Relaxed structures from a DFT study of Be on In's site at the P core of the 90° Shockley partial in InP (F-43m)

They can include metastable forms and reference structures, such as a clean host or a free molecule. Learned potentials proposed many of the starting structures, and made any amorphous part.

The defect in the dipole's cell (BeIn287P288, charge -1), relaxed in r2SCAN:
576
Lattice="20.4103 -20.5032 0.021 22.9027 20.5032 -0.0398 0 0 16.707" pbc="T T T"
P 11.434 -10.663 0.022
P 21.134 -7.563 0.001
P 28.296 -7.267 0.001
In 23.457 -6.485 -0.001
In 8.956 -6.362 0.016
In 30.692 -6.436 0.023
P 23.677 -3.9 -0.005
P 30.779 -3.867 0.009
P 37.692 -3.93 -0.001
P 8.852 -3.807 0.014
In 3.963 -2.971 0.006
In 18.945 -3.011 -0.004
P 19.37 -0.47 -0.009
In 1.106 0.438 0.002
In 8.182 0.412 0.034
P 22.074 2.982 -0.011
P 36.897 2.957 -0.007
In 17.378 3.891 -0.006
In 24.489 3.861 -0.013
P 17.441 6.438 0.004
P 24.602 6.418 -0.006
P 31.89 6.362 0.039
In 19.831 7.278 -0.005
In 27.022 7.267 0
In 34.316 7.258 -0.007
P 12.639 9.79 -0.014
P 19.84 9.83 0.003
P 27.057 9.828 -0.006
In 15.034 10.621 0.031
In 22.236 10.693 -0.01
In 29.479 10.688 0.008
P 22.183 13.251 -0.015
P 29.443 13.251 -0.015
In 17.388 14.024 -0.004
In 24.588 14.108 -0.021
In 19.637 17.498 -0.031
P 3.529 -0.434 0.065
In 31.869 3.782 0.113
P 15.003 13.172 0.088
In 14.547 0.59 0.195
In 33.18 -3.088 0.288
P 33.932 -0.616 0.9
In 12.055 0.596 1.46
P 36.006 -0.624 1.739
P 22.144 -10.584 1.849
P 12.757 -3.718 1.927
In 17.559 -9.838 2.021
In 24.573 -9.837 2.049
In 19.99 -6.49 2.018
In 12.683 -6.298 2.027
P 30.051 -0.501 2.006
In 25.388 0.435 1.988
In 40.848 0.46 2.038
P 11.421 3.039 2.011
In 6.748 3.905 2.03
In 13.784 3.94 2.046
In 9.053 7.283 2.028
In 23.224 17.517 2.049
P 22.839 20.062 2.046
P 17.629 -17.497 2.088
In 20.039 -16.623 2.09
P 19.917 -14.078 2.084
P 27.072 -14.054 2.065
In 15.051 -13.25 2.088
In 22.295 -13.129 2.053
P 15.096 -10.675 2.076
P 29.435 -10.678 2.075
In 31.844 -9.903 2.088
In 10.229 -9.759 2.115
P 31.84 -7.362 2.092
P 17.533 -7.267 2.093
P 24.707 -7.278 2.078
P 10.236 -7.172 2.102
In 27.097 -6.433 2.079
P 20.113 -3.905 2.079
P 27.221 -3.871 2.075
P 5.221 -3.811 2.106
In 36.513 -3.138 2.101
In 22.521 -2.993 2.068
In 29.614 -3.044 2.092
In 7.646 -2.908 2.141
In 15.289 -2.934 2.056
P 15.908 -0.443 2.116
P 22.951 -0.445 2.053
In 4.777 0.444 2.13
In 18.285 0.411 2.105
P 4.383 2.989 2.068
P 18.509 2.972 2.082
P 25.711 2.986 2.061
In 35.553 3.732 2.077
In 20.9 3.847 2.082
In 28.164 3.823 2.071
P 35.522 6.328 2.066
P 21.006 6.406 2.085
P 28.247 6.392 2.081
P 13.837 6.475 2.081
In 30.682 7.243 2.131
In 16.243 7.257 2.093
In 23.405 7.278 2.084
P 16.241 9.805 2.115
P 23.438 9.839 2.082
P 30.715 9.825 2.096
In 18.632 10.659 2.094
In 25.849 10.7 2.082
P 18.583 13.213 2.094
P 25.812 13.261 2.072
In 20.969 14.087 2.076
In 28.23 14.132 2.077
P 20.836 16.643 2.057
In 34.22 -6.543 2.222
P 33.04 2.886 2.25
P 7.231 -0.371 2.252
P 34.166 -4.002 2.409
In 32.353 0.418 2.649
P 12.319 -0.416 3.854
In 28.83 0.427 4.038
In 37.085 0.431 3.992
P 23.477 -14.064 4.142
P 25.802 -10.688 4.138
In 21.114 -9.849 4.072
P 13.872 -7.182 4.147
In 11.65 -2.883 4.087
P 26.448 -0.443 4.129
P 39.564 -0.434 4.054
In 1.133 0.447 4.149
P 14.921 2.971 4.12
P 36.851 2.974 4.149
P 7.869 3.11 4.141
In 39.293 3.848 4.128
In 10.26 3.941 4.11
P 10.249 6.483 4.118
P 24.436 16.652 4.142
In 19.636 17.53 4.133
P 21.224 -17.509 4.177
In 23.615 -16.62 4.169
P 16.281 -14.099 4.177
In 18.706 -13.236 4.169
In 25.879 -13.237 4.165
P 11.447 -10.673 4.188
P 18.687 -10.682 4.165
In 28.205 -9.875 4.153
In 13.874 -9.767 4.153
P 21.139 -7.284 4.163
P 28.237 -7.331 4.17
In 30.648 -6.599 4.185
In 16.331 -6.376 4.169
In 23.537 -6.416 4.162
In 9.036 -6.232 4.193
P 30.638 -4.072 4.164
P 23.685 -3.854 4.164
P 37.702 -3.904 4.203
P 16.44 -3.81 4.185
P 9.067 -3.625 4.199
In 3.938 -2.982 4.184
In 18.918 -3.005 4.157
In 26.085 -2.992 4.16
P 19.372 -0.462 4.226
P 3.534 -0.441 4.174
In 14.717 0.397 4.193
In 21.796 0.422 4.171
P 29.36 2.948 4.183
P 22.09 2.978 4.163
In 17.312 3.822 4.162
In 24.506 3.852 4.153
P 17.407 6.384 4.18
P 24.619 6.417 4.164
P 31.888 6.356 4.242
In 19.802 7.245 4.173
In 34.322 7.244 4.16
In 12.646 7.286 4.168
In 27.038 7.281 4.166
P 12.632 9.827 4.175
P 19.826 9.803 4.178
P 27.085 9.852 4.165
In 15.042 10.609 4.212
In 22.222 10.676 4.171
In 29.509 10.736 4.175
P 22.174 13.235 4.164
P 29.512 13.318 4.159
In 17.39 14.042 4.188
In 24.576 14.096 4.158
In 31.854 3.776 4.331
P 15.023 13.15 4.264
In 8.354 0.593 4.381
In 32.923 -3.128 4.488
P 32.253 -0.636 5.127
In 10.841 0.59 5.65
P 30.175 -0.633 5.949
P 36.122 -0.502 6.137
In 40.817 0.438 6.147
P 22.257 -10.68 6.23
P 29.421 -10.676 6.249
In 24.658 -9.836 6.249
In 19.964 -6.422 6.25
In 29.58 -3.129 6.238
In 25.36 0.457 6.245
P 4.367 3.004 6.247
P 11.425 3.04 6.175
In 20.892 3.831 6.247
In 13.817 3.855 6.223
In 28.132 3.856 6.244
P 13.829 6.413 6.24
In 9.051 7.28 6.217
P 25.804 13.245 6.244
In 20.969 14.094 6.249
In 28.22 14.11 6.241
P 20.832 16.654 6.225
In 23.221 17.529 6.227
P 22.848 20.078 6.192
P 17.599 -17.515 6.261
In 20.019 -16.651 6.265
P 19.901 -14.098 6.267
P 27.066 -14.057 6.267
In 15.081 -13.218 6.265
In 22.31 -13.235 6.257
P 15.065 -10.653 6.254
In 31.829 -9.882 6.284
In 10.236 -9.763 6.276
In 17.498 -9.818 6.251
P 17.535 -7.258 6.254
P 24.701 -7.279 6.26
P 31.836 -7.34 6.298
P 10.238 -7.176 6.277
In 27.099 -6.455 6.263
In 12.683 -6.301 6.26
P 20.111 -3.862 6.253
P 27.189 -3.899 6.261
P 5.201 -3.84 6.264
P 12.748 -3.716 6.268
In 36.503 -3.05 6.276
In 22.53 -2.986 6.254
In 7.613 -2.913 6.264
In 15.259 -2.919 6.296
P 6.984 -0.426 6.315
P 22.957 -0.444 6.261
In 4.617 0.445 6.293
In 18.131 0.411 6.3
P 18.488 2.963 6.252
P 25.693 3.003 6.253
In 35.64 3.848 6.278
In 6.746 3.897 6.254
P 21.002 6.395 6.257
P 28.238 6.417 6.262
P 35.562 6.408 6.254
In 16.226 7.238 6.272
In 23.404 7.264 6.251
In 30.671 7.27 6.306
P 16.235 9.789 6.299
P 23.436 9.826 6.256
P 30.714 9.844 6.268
In 18.628 10.644 6.267
In 25.848 10.684 6.253
P 18.591 13.197 6.266
In 34.228 -6.535 6.367
P 15.665 -0.381 6.414
P 33.22 2.941 6.432
P 34.187 -3.989 6.485
In 33.843 0.464 6.822
P 10.57 -0.435 8.028
In 29.128 0.434 8.192
In 37.359 0.406 8.17
In 25.883 -13.196 8.346
P 25.853 -10.648 8.349
In 28.258 -9.823 8.345
P 13.9 -7.229 8.328
In 16.346 -6.402 8.349
P 16.49 -3.846 8.345
P 23.695 -3.842 8.349
In 18.938 -3 8.35
In 26.099 -2.965 8.343
In 11.276 -2.902 8.259
P 19.37 -0.462 8.345
P 39.744 -0.453 8.28
P 26.644 -0.435 8.26
In 21.771 0.433 8.329
P 36.878 2.938 8.346
P 7.921 2.989 8.322
P 22.075 2.985 8.342
P 29.394 2.977 8.312
P 15.001 3.103 8.334
In 10.283 3.898 8.274
In 17.381 3.885 8.348
In 24.49 3.863 8.34
In 39.294 3.858 8.324
P 10.241 6.446 8.3
P 24.603 6.42 8.347
In 12.644 7.247 8.325
In 19.832 7.276 8.349
In 34.314 7.256 8.347
P 12.628 9.791 8.339
P 27.062 9.83 8.348
In 22.236 10.693 8.344
P 22.183 13.252 8.338
P 29.445 13.251 8.339
In 17.386 14.022 8.35
In 24.588 14.11 8.332
P 24.455 16.667 8.315
In 19.636 17.495 8.322
P 21.214 -17.516 8.357
In 23.609 -16.643 8.361
P 16.282 -14.089 8.361
P 23.498 -14.086 8.357
In 18.706 -13.234 8.36
P 11.427 -10.664 8.376
P 18.677 -10.676 8.357
In 13.858 -9.799 8.352
In 21.096 -9.83 8.356
P 21.137 -7.268 8.355
P 28.296 -7.267 8.354
In 8.959 -6.363 8.369
In 23.545 -6.407 8.353
In 30.693 -6.436 8.376
P 30.779 -3.867 8.362
P 37.69 -3.932 8.353
P 8.853 -3.807 8.368
In 3.964 -2.966 8.359
P 3.532 -0.427 8.418
In 1.105 0.436 8.356
In 8.18 0.414 8.387
P 17.442 6.432 8.357
P 31.888 6.363 8.392
In 27.024 7.268 8.353
P 19.841 9.829 8.357
In 15.026 10.62 8.385
In 29.485 10.688 8.361
P 15 13.17 8.441
In 14.549 0.588 8.547
In 31.869 3.784 8.467
In 33.18 -3.09 8.642
P 33.931 -0.618 9.255
In 12.055 0.596 9.812
P 36.003 -0.629 10.097
P 12.759 -3.719 10.282
In 25.389 0.442 10.345
P 17.623 -17.504 10.443
In 20.035 -16.638 10.448
P 19.911 -14.089 10.448
P 27.067 -14.051 10.425
P 15.048 -10.684 10.449
P 29.42 -10.676 10.441
In 31.835 -9.904 10.445
P 31.836 -7.364 10.447
P 24.715 -7.269 10.442
In 27.11 -6.428 10.44
In 12.685 -6.299 10.387
P 27.225 -3.866 10.43
In 22.525 -2.978 10.436
In 29.619 -3.043 10.448
In 15.291 -2.934 10.415
P 30.051 -0.5 10.36
P 22.95 -0.433 10.412
In 40.846 0.454 10.393
P 4.376 2.998 10.434
P 11.421 3.04 10.363
P 18.511 2.967 10.438
P 25.712 2.991 10.416
In 35.548 3.726 10.434
In 20.901 3.845 10.438
In 28.166 3.826 10.427
In 6.745 3.906 10.387
In 13.784 3.939 10.398
P 35.512 6.322 10.423
P 21.007 6.405 10.439
P 28.249 6.394 10.436
P 13.835 6.475 10.432
In 9.05 7.285 10.384
In 16.242 7.255 10.444
In 23.406 7.278 10.438
P 23.439 9.839 10.435
In 18.63 10.658 10.446
In 25.851 10.7 10.434
P 18.583 13.212 10.448
P 25.813 13.262 10.425
In 20.969 14.086 10.429
In 28.231 14.133 10.43
P 20.836 16.643 10.412
In 23.223 17.517 10.403
P 22.839 20.062 10.401
In 15.039 -13.262 10.454
In 22.318 -13.225 10.454
P 22.265 -10.672 10.478
In 10.234 -9.759 10.475
In 17.483 -9.827 10.46
In 24.667 -9.828 10.452
P 17.522 -7.26 10.454
P 10.238 -7.173 10.457
In 19.954 -6.422 10.456
P 20.104 -3.857 10.451
P 5.221 -3.81 10.459
In 36.511 -3.143 10.456
In 7.646 -2.906 10.494
P 15.909 -0.444 10.471
In 18.288 0.404 10.468
In 4.776 0.451 10.488
In 30.684 7.244 10.487
P 16.239 9.803 10.466
P 30.719 9.826 10.452
In 34.217 -6.545 10.576
P 7.229 -0.368 10.605
P 33.036 2.885 10.605
P 34.163 -4.005 10.763
In 32.352 0.417 11.005
P 12.318 -0.416 12.206
In 37.085 0.432 12.347
In 11.65 -2.883 12.441
P 39.564 -0.434 12.412
In 28.83 0.427 12.393
P 21.224 -17.509 12.537
P 16.281 -14.099 12.536
In 18.706 -13.236 12.541
In 25.879 -13.237 12.532
P 18.686 -10.682 12.542
In 28.206 -9.875 12.538
In 13.875 -9.767 12.546
P 21.139 -7.284 12.539
P 28.237 -7.332 12.532
P 13.872 -7.183 12.508
In 30.648 -6.599 12.542
In 16.33 -6.376 12.548
In 23.537 -6.416 12.534
In 9.036 -6.232 12.548
P 30.638 -4.073 12.521
P 23.685 -3.854 12.522
P 16.44 -3.81 12.547
In 3.938 -2.982 12.537
In 26.085 -2.992 12.516
P 3.534 -0.441 12.528
P 26.448 -0.443 12.484
In 1.133 0.447 12.506
In 14.717 0.397 12.547
In 21.796 0.422 12.535
P 29.361 2.948 12.538
P 14.921 2.971 12.472
P 22.09 2.978 12.52
P 36.852 2.974 12.503
P 7.869 3.109 12.494
In 17.312 3.822 12.515
In 39.293 3.849 12.485
In 10.261 3.941 12.462
In 24.506 3.852 12.51
P 17.407 6.384 12.532
P 24.619 6.417 12.519
P 10.249 6.483 12.471
In 19.802 7.245 12.526
In 34.322 7.244 12.521
In 12.646 7.286 12.521
In 27.038 7.281 12.52
P 12.632 9.827 12.527
P 19.826 9.803 12.529
P 27.085 9.852 12.518
In 22.222 10.676 12.524
In 29.509 10.736 12.529
P 22.174 13.235 12.517
P 29.512 13.318 12.512
In 17.39 14.042 12.542
In 24.576 14.096 12.511
P 24.436 16.652 12.495
In 19.636 17.53 12.488
In 23.615 -16.62 12.551
P 23.477 -14.064 12.568
P 11.447 -10.673 12.555
P 25.803 -10.688 12.563
In 21.114 -9.848 12.634
P 37.702 -3.903 12.559
P 9.067 -3.625 12.552
In 18.918 -3.005 12.552
P 19.371 -0.462 12.596
P 31.888 6.356 12.598
In 15.042 10.609 12.563
P 15.023 13.15 12.617
In 8.354 0.593 12.734
In 31.855 3.777 12.687
In 32.923 -3.128 12.843
P 32.253 -0.637 13.483
In 10.841 0.589 14.003
P 30.173 -0.635 14.304
P 36.125 -0.496 14.494
In 40.82 0.445 14.503
P 11.427 3.039 14.527
P 22.848 20.078 14.547
P 17.605 -17.507 14.616
In 20.023 -16.635 14.623
P 19.906 -14.087 14.631
P 27.072 -14.06 14.628
In 15.092 -13.207 14.631
P 29.436 -10.679 14.615
P 15.113 -10.644 14.627
In 31.839 -9.881 14.641
In 10.231 -9.763 14.636
P 17.545 -7.264 14.615
P 24.694 -7.287 14.623
P 10.236 -7.176 14.632
In 27.086 -6.461 14.623
In 12.682 -6.3 14.619
P 20.12 -3.91 14.626
P 27.186 -3.904 14.615
P 5.2 -3.841 14.616
P 12.745 -3.715 14.623
In 29.575 -3.13 14.594
In 22.526 -3.001 14.622
In 36.505 -3.046 14.631
In 7.613 -2.915 14.618
P 22.958 -0.456 14.619
In 25.359 0.451 14.603
P 4.374 2.994 14.613
P 18.486 2.967 14.608
P 25.693 2.998 14.609
In 20.89 3.833 14.603
In 6.749 3.896 14.61
In 13.818 3.855 14.575
In 28.131 3.854 14.599
In 35.646 3.854 14.635
P 13.831 6.413 14.591
P 21.001 6.396 14.611
P 28.237 6.415 14.617
P 35.571 6.413 14.61
In 16.227 7.239 14.623
In 9.055 7.277 14.573
In 23.404 7.264 14.605
P 16.237 9.791 14.65
P 23.435 9.826 14.609
P 30.71 9.844 14.624
In 18.63 10.644 14.619
In 25.847 10.684 14.606
P 18.591 13.198 14.619
P 25.803 13.244 14.597
In 20.97 14.095 14.602
In 28.219 14.109 14.594
P 20.832 16.654 14.579
In 23.221 17.529 14.58
In 22.286 -13.138 14.659
In 17.575 -9.828 14.69
In 24.565 -9.845 14.651
P 31.84 -7.339 14.653
In 19.999 -6.49 14.688
In 34.231 -6.533 14.721
In 15.257 -2.918 14.656
P 6.986 -0.428 14.668
In 4.618 0.438 14.65
In 18.127 0.417 14.662
In 30.669 7.27 14.661
P 34.19 -3.987 14.84
P 15.662 -0.379 14.77
P 33.225 2.945 14.786
P 22.136 -10.591 14.859
In 33.844 0.467 15.175
P 10.571 -0.434 16.381
In 29.12 0.428 16.547
In 37.364 0.421 16.525
In 11.274 -2.902 16.613
P 26.637 -0.455 16.614
P 39.746 -0.449 16.634
In 10.287 3.896 16.628
P 21.216 -17.514 16.71
In 23.607 -16.631 16.714
P 23.496 -14.08 16.71
P 16.328 -14.049 16.715
In 25.877 -13.191 16.699
In 18.75 -13.128 16.714
P 18.957 -10.576 16.711
P 25.853 -10.647 16.702
In 13.87 -9.802 16.705
Be 21.095 -9.828 16.709
In 28.251 -9.824 16.699
P 13.902 -7.23 16.681
In 16.352 -6.406 16.703
P 16.491 -3.848 16.698
In 26.075 -2.992 16.696
In 21.77 0.429 16.682
P 7.927 2.986 16.676
P 29.392 2.972 16.665
P 15 3.105 16.688
In 39.316 3.893 16.678
P 10.248 6.443 16.654
In 12.649 7.247 16.679
P 24.454 16.665 16.668
